Relaxed point defects in Pt2SnPb (P-6m2)

Each is one defect in a periodic cell, named by the atoms that it adds and removes. Nearby atoms may have rearranged, and its site needn't be the most stable one. Unless it was free, the lattice is the bulk crystal's, which may come from another functional.

One interstitial H atom (HPb8Pt16Sn8), relaxed in PBEsol with the lattice free:
33
Lattice="8.4182 0.0412 0 4.1733 -7.3111 0 0 0 -10.9615" pbc="T T T"
Pt 8.299 -7.237 -9.645
Pt 2.161 -3.692 -9.636
Pt 6.327 -3.614 -9.622
Pt 8.421 0.012 -9.622
Pb 10.438 -6.235 -8.218
Pb 6.225 -6.039 -8.218
H 3.026 -4.192 -8.218
Pb 8.45 -2.422 -8.218
Pb 4.328 -2.279 -8.218
Pt 8.299 -7.237 -6.791
Pt 2.161 -3.692 -6.8
Pt 6.327 -3.614 -6.814
Pt 8.421 0.012 -6.814
Sn 4.228 -4.886 -5.46
Sn 8.402 -4.835 -5.46
Sn 2.098 -1.215 -5.46
Sn 6.318 -1.191 -5.45
Pt 4.177 -7.3 -4.131
Pt 6.293 -3.635 -4.131
Pt 10.491 -3.601 -4.143
Pt 4.228 0.016 -4.13
Pb 6.289 -6.076 -2.737
Pb 10.49 -6.036 -2.737
Pb 4.181 -2.423 -2.737
Pb 8.39 -2.388 -2.737
Pt 4.177 -7.3 -1.343
Pt 6.293 -3.635 -1.343
Pt 10.491 -3.601 -1.331
Pt 4.228 0.016 -1.345
Sn 4.228 -4.886 -0.015
Sn 8.402 -4.835 -0.015
Sn 2.098 -1.215 -0.015
Sn 6.318 -1.191 -0.025
